Relaxed surfaces of Ni3P (I-4)

Miller indices refer to the conventional cell with roughly a = 8.9 Å, c = 4.4 Å. A slab's termination, or an adsorbate's site, needn't be the most stable one. Unless it was free, the lattice is the bulk crystal's, which may come from another functional.

A (301) slab (60 Ni and 20 P atoms), relaxed in r2SCAN with the first 28 atoms held:
80
Lattice="8.866 0 0 4.433 7.8615 0 0 0 25.9103" pbc="T T F"
Ni 6.912 1.679 11.074
Ni 10.82 6.928 11.062
P 8.434 0.113 11.266
P 6.339 5.492 11.356
Ni 8.185 6.663 11.479
Ni 7.875 3.873 11.598
Ni 2.948 1.085 11.871
P 4.865 2.251 11.973
P 11.393 5.005 12.07
Ni 4.723 4.424 12.593
Ni 10.351 3.168 12.659
Ni 5.625 7.216 12.705
Ni 5.424 0.354 12.914
Ni 8.576 1.481 13.065
Ni 9.547 5.545 13.116
Ni 12.107 6.889 13.184
Ni 6.387 2.642 13.503
Ni 6.912 5.254 13.515
P 8.434 3.687 13.707
P 1.906 1.205 13.797
Ni 3.752 2.376 13.919
Ni 7.875 7.448 14.039
Ni 2.948 4.66 14.312
P 4.865 5.825 14.414
P 6.96 0.718 14.51
Ni 0.29 0.137 15.034
Ni 10.058 2.929 15.146
Ni 10.351 6.742 15.1
Ni 7.619 1.62 7.174
P 9.256 2.997 7.15
P 6.941 5.852 7.228
Ni 8.99 5.133 7.697
Ni 6.042 3.964 7.879
Ni 5.683 0.061 8.013
Ni 1.011 1.112 8.134
Ni 5.072 6.298 8.218
Ni 7.701 7.567 8.329
Ni 4.214 2.265 8.351
Ni 1.959 3.413 8.57
P 4.008 4.416 8.647
Ni 11.322 5.898 8.683
P 6.34 1.909 8.859
Ni 8.174 3.111 9.097
Ni 7.92 0.204 9.178
Ni 7.38 5.378 9.486
P 9.311 6.513 9.481
P 2.577 1.44 9.582
Ni 4.718 0.81 10.22
Ni 5.927 7.453 10.221
Ni 5.609 3.641 10.292
Ni 9.852 4.641 10.489
Ni 4.138 5.739 10.577
Ni 9.582 1.971 10.675
Ni 3.222 3.325 10.73
Ni 5.484 3.935 15.39
Ni 8.565 5.048 15.529
Ni 5.113 1.266 15.561
Ni 7.674 2.618 15.639
Ni 6.376 6.222 15.897
Ni 2.493 0.964 15.962
P 8.426 7.267 16.205
P 10.723 4.78 16.265
Ni 3.747 5.95 16.333
Ni 3.463 3.174 16.382
Ni 7.329 0.387 16.676
P 9.331 1.575 16.855
P 7.007 4.268 17.082
Ni 9.141 3.701 17.532
Ni 5.97 2.42 17.631
Ni 9.99 6.472 17.587
Ni 5.471 7.523 17.722
Ni 5.098 4.829 17.935
Ni 7.576 6.164 17.946
Ni 4.213 0.739 17.981
Ni 2.01 2.031 18.288
Ni 2.555 4.527 18.288
P 4.019 2.944 18.507
Ni 12.281 6.768 18.592
P 6.306 0.413 18.671
Ni 8.277 1.421 18.69

A (112) slab (72 Ni and 24 P atoms), relaxed in r2SCAN with the first 36 atoms held:
96
Lattice="6.6322 0 0 0 12.5384 0 0 0 25.9412" pbc="T T F"
Ni 0.657 3.467 10.768
P 4.69 1.042 11.081
P 5.321 4.616 11.125
Ni 1.857 9.623 11.123
Ni 5.71 11.491 11.238
Ni 5.255 6.907 11.297
Ni 2.656 6.972 11.415
Ni 2.744 1.952 11.505
Ni 3.158 4.317 11.648
Ni 3.284 11.836 11.632
Ni 0.283 1.048 11.654
P 0.659 7.922 11.805
Ni 4.092 9.185 11.894
Ni 0.604 5.632 11.981
P 1.182 11.496 12.16
Ni 5.255 2.803 12.356
Ni 6.584 9.736 12.814
P 3.984 7.311 13.127
Ni 1.151 3.354 13.168
P 4.615 10.886 13.17
Ni 4.549 0.638 13.343
Ni 5.004 5.221 13.284
Ni 1.95 0.703 13.461
Ni 2.038 8.222 13.551
Ni 2.577 5.567 13.677
Ni 6.209 7.317 13.7
Ni 2.452 10.586 13.694
P 6.585 1.653 13.85
Ni 3.386 2.915 13.94
Ni 6.53 11.901 14.027
P 0.476 5.227 14.206
Ni 4.549 9.072 14.401
Ni 5.877 3.467 14.86
P 3.277 1.042 15.173
P 3.909 4.616 15.216
Ni 0.445 9.623 15.214
P 6.181 1.03 6.963
P 6.574 4.854 7.046
Ni 0.076 7.02 7.344
Ni 3.304 9.563 7.286
Ni 4.085 6.857 7.429
Ni 0.451 11.609 7.372
Ni 1.747 1.127 7.645
Ni 4.356 1.975 7.609
Ni 4.56 4.377 7.619
Ni 4.666 11.94 7.615
P 2.132 7.779 7.657
Ni 1.973 5.492 7.863
Ni 5.525 9.186 7.854
P 2.548 11.525 7.903
Ni 0.077 2.936 8.114
Ni 1.298 9.636 8.654
Ni 2.565 3.323 8.973
P 5.392 7.36 9.054
P 5.984 10.904 9.077
Ni 6.017 0.721 9.279
Ni 6.402 5.243 9.264
Ni 3.369 0.683 9.398
Ni 3.43 8.232 9.491
Ni 3.954 5.564 9.593
Ni 3.791 10.624 9.579
P 1.382 1.657 9.744
Ni 0.999 7.33 9.664
Ni 4.803 2.939 9.835
Ni 1.316 11.849 9.919
P 1.88 5.208 10.083
Ni 5.972 9.103 10.341
Ni 4.308 11.455 15.344
Ni 3.796 6.922 15.387
Ni 1.267 6.952 15.525
Ni 1.341 1.979 15.59
Ni 5.483 1.064 15.731
Ni 1.729 4.318 15.723
Ni 1.892 11.865 15.722
P 5.862 7.916 15.914
Ni 5.807 5.616 16.033
Ni 2.69 9.259 15.977
P 6.418 11.516 16.273
Ni 3.873 2.811 16.397
Ni 5.169 9.693 16.963
Ni 6.364 3.279 17.288
Ni 3.477 5.196 17.32
Ni 3.07 0.754 17.408
P 2.554 7.208 17.39
P 3.192 10.99 17.428
Ni 0.551 0.775 17.513
Ni 0.658 8.245 17.551
Ni 1.031 5.528 17.722
Ni 4.837 7.222 17.734
Ni 1.077 10.599 17.706
Ni 2.007 3.101 17.821
Ni 5.088 11.963 17.904
P 5.153 1.576 18.041
P 5.562 5.15 18.265
Ni 3.17 9.014 18.324
Ni 4.312 3.424 18.696

A (121) slab (48 Ni and 16 P atoms), relaxed in r2SCAN with the first 23 atoms held:
64
Lattice="6.6322 0 0 2.1185 8.773 0 0 0 25.6846" pbc="T T F"
P 4.69 0.352 10.853
Ni 4.571 5.157 11.081
P 6.733 5.738 11.246
P 1.365 1.713 11.371
P 3.301 6.881 11.541
Ni 6.668 3.581 11.635
Ni 5.402 7.493 11.681
Ni 7.828 7.522 12.203
Ni 3.362 1.307 12.314
Ni 2.07 5.165 12.305
Ni 5.962 1.343 12.444
Ni 4.156 3.568 12.837
Ni 3.429 8.726 12.847
Ni 6.211 5.415 13.348
Ni 1.695 2.817 13.364
Ni 3.976 6.268 13.592
P 6.102 3.214 13.777
Ni 5.983 8.019 14.005
P 8.146 8.6 14.17
P 2.777 4.575 14.295
P 2.595 0.97 14.464
Ni 4.696 1.582 14.604
Ni 8.08 6.443 14.559
P 8.017 7.948 7.525
Ni 7.253 5.966 7.551
Ni 2.969 6.438 7.625
Ni 5.594 8.201 7.699
P 5.138 6.106 7.849
Ni 1.115 0.14 8.096
Ni 3.083 2.325 8.276
P 5.255 2.877 8.368
P 1.842 4.193 8.375
Ni 5.217 0.798 8.744
Ni 3.97 4.554 8.818
Ni 0.675 2.297 9.218
Ni 6.421 4.608 9.307
Ni 4.187 7.154 9.529
Ni 6.769 7.297 9.633
Ni 2.728 0.688 9.916
Ni 2.021 5.836 9.937
Ni 4.754 2.573 10.48
Ni 2.433 8.764 10.452
Ni 2.486 3.418 10.625
Ni 0.489 1.653 15.177
Ni 4.796 4.131 15.25
Ni 3.47 8.037 15.263
Ni 7.374 4.185 15.371
Ni 2.756 2.832 15.714
Ni 5.521 6.432 15.754
Ni 3.148 5.686 16.152
Ni 7.611 8.31 16.243
Ni 3.302 0.321 16.459
P 7.491 6.065 16.698
Ni 5.269 2.024 16.991
P 0.765 2.676 17.289
Ni 0.74 0.535 17.382
P 4.2 7.585 17.408
P 3.995 3.728 17.507
Ni 6.08 4.443 17.471
Ni 1.927 4.461 17.829
Ni 2.733 2.031 17.978
Ni 2.168 7.063 18.042
Ni 6.197 7.068 18.067
Ni 4.157 5.683 18.377

A (231) slab (60 Ni and 20 P atoms), relaxed in r2SCAN with the first 30 atoms held:
80
Lattice="6.6322 0 0 -3.1014 11.9968 0 0 0 23.7642" pbc="T T F"
Ni 2.016 5.185 10.019
P 0.176 8.574 10.126
Ni 2.154 11.896 10.097
P 3.484 10.021 10.296
Ni 0.657 1.6 10.36
Ni 2.744 0.18 11.266
Ni 4.799 2.096 11.311
Ni 2.563 2.983 11.34
Ni 4.571 4.782 11.313
P 0.101 5.385 11.332
P 3.301 6.566 11.339
Ni -1.23 7.193 11.326
Ni -1.152 9.857 11.31
Ni 1.448 9.923 11.427
Ni 1.196 7.349 11.826
Ni -2.818 11.577 11.96
Ni 0.035 3.388 12.235
Ni 3.429 8.673 12.157
P 4.69 0.066 12.264
P 1.365 1.512 12.434
Ni 2.07 5.088 12.498
Ni 3.362 1.348 13.448
Ni 4.156 3.668 13.404
Ni -0.421 5.584 13.449
Ni 3.976 6.471 13.478
Ni -0.649 8.27 13.451
P 1.513 8.873 13.47
P -1.919 10.054 13.477
Ni 0.182 10.682 13.464
Ni 5.962 1.414 13.565
P 0.744 10.537 7.087
P -2.64 11.669 7.112
Ni 2.525 0.268 7.196
Ni 3.389 5.128 7.222
Ni -1.369 9.867 7.181
Ni 2.785 2.722 7.26
Ni 5.226 3.06 7.287
Ni -1.186 7.146 7.277
Ni 3.286 7.924 7.431
Ni 5.047 0.431 7.512
Ni 0.973 4.492 7.642
Ni 0.565 1.758 7.867
P -1.183 5.093 7.866
P 1.853 6.493 7.912
Ni 0.737 8.484 7.924
Ni 2.741 10.153 8.155
Ni 3.196 1.28 9.224
P 5.316 1.909 9.153
P 1.864 3.082 9.177
Ni -1.779 8.684 9.17
Ni 0.264 10.618 9.234
Ni -1.971 11.494 9.248
Ni 3.959 3.706 9.28
Ni 4.13 6.314 9.259
Ni 0.079 6.462 9.3
Ni -0.229 3.879 9.684
Ni 2.389 8.088 9.797
Ni 1.693 3.085 14.02
Ni 2.604 10.888 14.013
Ni 1.339 0.168 14.232
Ni 1.446 6.886 14.313
P -0.509 3.573 14.482
P 2.782 5.013 14.605
Ni 3.464 8.579 14.61
Ni 4.68 2.147 15.544
Ni 4.767 4.887 15.52
Ni -1.066 7.17 15.624
Ni 1.013 9.045 15.576
Ni -1.201 9.864 15.559
P 2.598 1.48 15.734
Ni 0.794 4.972 15.68
Ni 0.779 11.679 15.663
P 5.999 0.373 15.81
Ni 0.518 2.245 15.938
Ni 2.757 3.584 16.2
Ni 3.027 6.643 16.188
Ni 2.947 10.261 16.377
P 0.882 7.047 16.505
Ni -1.742 11.925 16.607
P 4.189 8.479 16.712

A (321) slab (60 Ni and 20 P atoms), relaxed in r2SCAN with the first 27 atoms held:
80
Lattice="6.6322 0 0 3.1014 11.9968 0 0 0 24.1313" pbc="T T F"
P 1.311 3.624 10.309
Ni 4.069 6.03 10.303
Ni 6.597 7.011 10.258
P 3.855 9.825 10.634
Ni 6.028 2.363 10.727
Ni 0.423 0.017 11.266
P 4.744 4.166 11.358
P 2.649 0.509 11.561
Ni 4.562 8.017 11.653
Ni 7.054 9.089 11.664
Ni 6.849 4.956 11.835
Ni 2.643 4.44 11.923
Ni 2.061 6.822 11.918
Ni 7.696 11.668 12.115
Ni 3.976 2.146 12.166
Ni 1.377 2.28 12.172
P 6.531 7.113 12.447
Ni 2.656 9.518 12.441
Ni 5.185 10.499 12.396
P 5.973 1.317 12.772
Ni 4.616 5.852 12.865
Ni 5.643 3.506 13.404
P 3.331 7.655 13.496
P 1.236 3.997 13.699
Ni 2.54 0.581 13.802
Ni 3.15 11.505 13.791
Ni 5.436 8.444 13.973
Ni 6.322 4.916 7.218
P 3.978 9.109 7.185
P 1.791 5.529 7.291
Ni 0.874 1.224 7.5
Ni 6.082 9.934 7.599
Ni 3.292 2.063 7.742
Ni 8.562 9.442 7.737
Ni 7.947 11.818 7.714
Ni 3.789 4.69 7.859
Ni 3.174 7.159 7.873
Ni 7.163 7.289 7.904
P 2.7 0.052 7.967
Ni 1.425 3.523 8.144
Ni 5.542 2.614 8.17
P 5.185 6.32 8.376
Ni 3.877 10.887 8.543
Ni 4.919 8.455 9.127
P 6.185 0.716 9.155
P 7.131 8.995 9.379
Ni 5.959 4.543 9.548
Ni 1.814 5.605 9.557
Ni 4.097 0.922 9.84
Ni 1.687 1.48 9.758
Ni 3.496 3.332 9.801
Ni 2.466 8.183 10.002
Ni 8.486 10.65 10.005
Ni 5.855 10.813 10.018
Ni 7.289 10.323 14.041
Ni 7.867 7.947 14.06
Ni 3.178 3.148 14.295
Ni 2.571 5.64 14.288
Ni 6.64 5.805 14.278
Ni 0.651 1.98 14.526
Ni 4.748 1.043 14.553
P 5.117 10.594 14.642
P 4.61 4.82 14.891
Ni 3.198 9.366 14.992
Ni 4.195 6.995 15.581
P 8.55 11.159 15.701
Ni 5.283 3.027 15.91
Ni 1.118 4.013 15.916
P 6.418 7.474 15.956
Ni 6.448 11.438 16.146
Ni 3.998 11.94 16.074
Ni 2.722 1.823 16.203
Ni 1.742 6.633 16.36
Ni 7.785 9.148 16.36
Ni 5.169 9.209 16.419
Ni 3.34 4.604 16.516
Ni 5.9 5.437 16.556
P 0.567 2.066 16.765
Ni 5.311 0.923 16.911
P 3.087 8.271 16.967

A (112) slab (72 Ni and 24 P atoms), relaxed in r2SCAN with the first 34 atoms held:
96
Lattice="6.6322 0 0 0 12.5384 0 0 0 25.7955" pbc="T T F"
Ni 5.961 9.072 10.623
Ni 0.657 3.467 11.081
P 4.69 1.042 11.394
P 5.321 4.616 11.438
Ni 1.857 9.623 11.436
Ni 5.255 6.907 11.61
Ni 5.71 11.491 11.551
Ni 2.656 6.972 11.728
Ni 2.744 1.952 11.818
Ni 3.284 11.836 11.945
Ni 0.283 1.048 11.967
Ni 3.158 4.317 11.961
P 0.659 7.922 12.118
Ni 4.092 9.185 12.207
Ni 0.604 5.632 12.294
P 1.182 11.496 12.473
Ni 5.255 2.803 12.669
Ni 6.584 9.736 13.127
P 3.984 7.311 13.44
Ni 1.151 3.354 13.481
P 4.615 10.886 13.483
Ni 5.004 5.221 13.597
Ni 4.549 0.638 13.656
Ni 1.95 0.703 13.774
Ni 2.038 8.222 13.864
Ni 2.577 5.567 13.99
Ni 6.209 7.317 14.013
Ni 2.452 10.586 14.007
P 6.585 1.653 14.163
Ni 3.386 2.915 14.253
Ni 6.53 11.901 14.34
P 0.476 5.227 14.519
Ni 4.549 9.072 14.714
Ni 5.877 3.467 15.173
Ni 2.07 3.492 7.178
P 6.082 1.01 7.269
P 0.204 4.684 7.31
Ni 0.053 6.882 7.624
Ni 3.323 9.571 7.622
Ni 4.074 6.964 7.696
Ni 0.408 11.613 7.698
Ni 1.717 1.129 7.912
Ni 4.236 2.037 7.877
Ni 4.644 4.444 7.857
Ni 4.617 11.943 7.922
P 2.067 7.839 7.95
Ni 5.571 9.144 8.128
Ni 2.084 5.627 8.249
P 2.511 11.53 8.213
Ni 0.006 2.832 8.47
Ni 1.303 9.662 8.982
P 5.396 7.323 9.333
Ni 2.611 3.343 9.429
P 5.942 10.881 9.381
Ni 6.426 5.202 9.533
Ni 5.98 0.679 9.595
Ni 3.348 0.691 9.704
Ni 3.439 8.227 9.802
Ni 3.997 5.576 9.899
Ni 3.77 10.623 9.896
Ni 0.997 7.322 9.96
P 1.359 1.647 10.055
Ni 4.836 2.923 10.153
Ni 1.304 11.855 10.236
P 1.89 5.234 10.426
P 3.284 1.019 15.492
P 3.925 4.63 15.524
Ni 0.425 9.635 15.528
Ni 3.802 6.931 15.692
Ni 4.301 11.443 15.659
Ni 1.283 6.956 15.83
Ni 1.352 1.979 15.881
Ni 5.465 1.064 16.015
Ni 1.776 4.316 16.012
Ni 1.877 11.859 16.036
P 5.865 7.938 16.22
Ni 5.823 5.65 16.323
Ni 2.681 9.261 16.275
P 6.402 11.53 16.6
Ni 3.861 2.811 16.753
Ni 5.156 9.697 17.299
Ni 3.005 0.757 17.721
Ni 6.181 3.392 17.672
Ni 3.601 5.116 17.667
P 2.565 7.144 17.699
P 3.171 10.98 17.745
Ni 0.492 0.818 17.797
Ni 0.643 8.174 17.885
Ni 1.863 3.04 18.039
Ni 1.115 5.477 17.997
Ni 4.802 7.259 18.025
Ni 1.059 10.533 17.982
Ni 5.043 12.005 18.192
P 5.063 1.63 18.278
P 5.666 5.31 18.567
Ni 3.12 8.99 18.62

A (111) slab (72 Ni and 24 P atoms), relaxed in r2SCAN with the first 36 atoms held:
96
Lattice="9.8661 0 0 -1.8988 9.6817 0 0 0 24.9848" pbc="T T F"
Ni 0.641 0.829 10.641
Ni 7.371 6.397 10.552
Ni 0.376 3.32 10.871
P 5.258 5.933 10.887
Ni 6.22 3.91 11.048
Ni 3.725 4.228 11.042
Ni 1.178 9.678 11.159
P 2.135 7.712 11.273
Ni 4.858 1.593 11.408
Ni -0.133 7.319 11.425
P 7.844 8.433 11.37
P 6.766 0.411 11.484
Ni 8.137 2.249 11.633
Ni 1.533 5.5 11.697
Ni 5.674 7.939 11.669
Ni 8.595 4.821 11.895
Ni 2.438 2.337 12.333
Ni 3.675 6.451 12.422
P 0.325 1.873 12.668
Ni 3.41 8.942 12.652
Ni 8.658 0.169 12.823
Ni -0.612 9.533 12.829
Ni 6.111 5.618 12.94
P 7.068 3.652 13.054
Ni 4.8 3.259 13.206
P 2.911 4.374 13.151
Ni 7.893 7.215 13.189
P -0.066 6.033 13.265
Ni 1.305 7.871 13.414
Ni 6.466 1.441 13.478
Ni 0.741 3.879 13.45
Ni 3.662 0.762 13.676
Ni 5.472 7.959 14.114
Ni 8.608 2.392 14.203
Ni 8.343 4.883 14.433
P 3.359 7.496 14.449
P 7.158 4.29 7.362
Ni -0.625 4.763 7.363
Ni 8.157 2.33 7.565
Ni 5.757 2.636 7.641
P 3.967 6.058 7.659
Ni 6.87 0.111 7.908
P -0.157 6.81 7.883
Ni 3.287 8.05 7.886
P 6.81 8.596 7.877
Ni 1.757 5.797 7.959
Ni 7.527 6.458 8.009
Ni 0.141 0.71 8.147
Ni 3.421 4.006 8.287
Ni 0.726 3.145 8.37
Ni 4.363 0.743 8.774
Ni 5.594 4.946 8.8
P 2.199 0.314 8.998
Ni 5.373 7.388 9.026
Ni 1.261 8.024 9.191
Ni -1.214 8.284 9.249
P 8.989 2.091 9.493
P 4.79 2.806 9.544
Ni 8 4.047 9.453
Ni 6.703 1.687 9.679
P 1.844 4.453 9.703
Ni -0.073 5.617 9.712
Ni 2.643 2.252 9.884
Ni 3.246 6.343 9.891
Ni 6.47 9.53 9.958
Ni 3.676 8.879 10.121
Ni 4.314 5.443 14.639
Ni 1.805 5.777 14.583
Ni 1.201 1.526 14.698
Ni 2.946 3.108 14.9
Ni 7.819 8.904 14.937
P 0.302 9.239 14.886
P 7.84 0.346 14.958
P 4.899 1.943 15.084
Ni 6.223 3.846 15.126
Ni -0.375 7.103 15.248
Ni 3.763 9.482 15.281
Ni 6.737 6.425 15.412
Ni 0.485 3.91 15.922
Ni 1.836 7.912 15.99
Ni 3.489 0.725 16.2
Ni 6.792 1.774 16.291
P 8.293 3.413 16.345
Ni 9.317 1.452 16.37
Ni 4.265 7.182 16.429
Ni 2.773 4.763 16.677
P 0.971 5.95 16.71
Ni 6.031 8.804 16.698
P 4.948 5.167 16.797
Ni -0.652 9.53 16.815
Ni 1.887 2.306 16.922
Ni 4.45 3.014 16.886
Ni 8.667 5.556 16.938
P 7.903 7.719 16.909
Ni 6.65 4.078 17.515
Ni 6.375 6.468 17.767

A (211) slab (48 Ni and 16 P atoms), relaxed in r2SCAN with the first 24 atoms held:
64
Lattice="6.6322 0 0 -2.1185 8.773 0 0 0 25.1613" pbc="T T F"
Ni -0.989 4.369 10.546
P -0.101 8.1 10.497
Ni 4.616 6.775 10.596
P 1.236 4.774 10.952
Ni 4.775 1.662 11.078
Ni 0.671 2.624 11.273
Ni 3.182 3.826 11.285
P 3.331 8.37 11.647
Ni 2.564 6.214 11.938
Ni -0.035 6.342 11.976
Ni 0.922 0.246 12.302
P 4.561 5.262 12.324
Ni 1.23 8.497 12.262
Ni 2.768 2.037 12.837
Ni 5.269 3.26 12.871
Ni 1.127 4.297 13.143
P 0.605 2.189 13.421
Ni 5.322 0.864 13.519
Ni 4.231 7.231 13.47
P -0.176 7.636 13.876
Ni 3.363 4.524 14.001
Ni -0.742 5.486 14.196
Ni 1.77 6.689 14.209
P 4.037 2.459 14.57
Ni 3.416 5.497 7.062
Ni -0.586 6.492 7.199
P 1.265 5.182 7.399
Ni 1.81 7.236 7.641
Ni 0.455 1.459 7.797
Ni -0.589 4.07 7.831
P 2.601 1.846 8.016
Ni 4.118 7.702 8.13
Ni 4.577 0.948 8.377
Ni -0.042 8.542 8.379
P 4.761 5.579 8.695
Ni 3.934 3.365 8.917
Ni 1.423 3.499 9.003
P 5.935 2.433 9.324
Ni 2.677 5.589 9.404
Ni 0.278 6.163 9.453
Ni 2.079 7.956 9.932
Ni 0.042 0.414 9.967
Ni 2.54 1.443 10.235
Ni 3.27 0.305 14.883
Ni 0.686 0.463 14.903
Ni 1.948 2.578 15.195
Ni -0.493 3.044 15.216
P 3.162 8.143 15.247
Ni 1.403 4.895 15.731
Ni 3.82 6.143 15.732
Ni -0.255 7.135 16.076
P -0.792 4.996 16.348
Ni 3.886 3.767 16.415
Ni 4.905 1.279 16.457
P 0.49 1.65 16.933
Ni 1.974 7.445 16.908
Ni 4.484 8.279 17.049
Ni 2.444 0.754 17.154
P 2.605 5.423 17.564
Ni 1.847 3.227 17.686
Ni 5.847 3.226 17.774
Ni 4.7 5.886 17.938
Ni 0.492 5.399 17.989
P 3.776 2.235 18.072
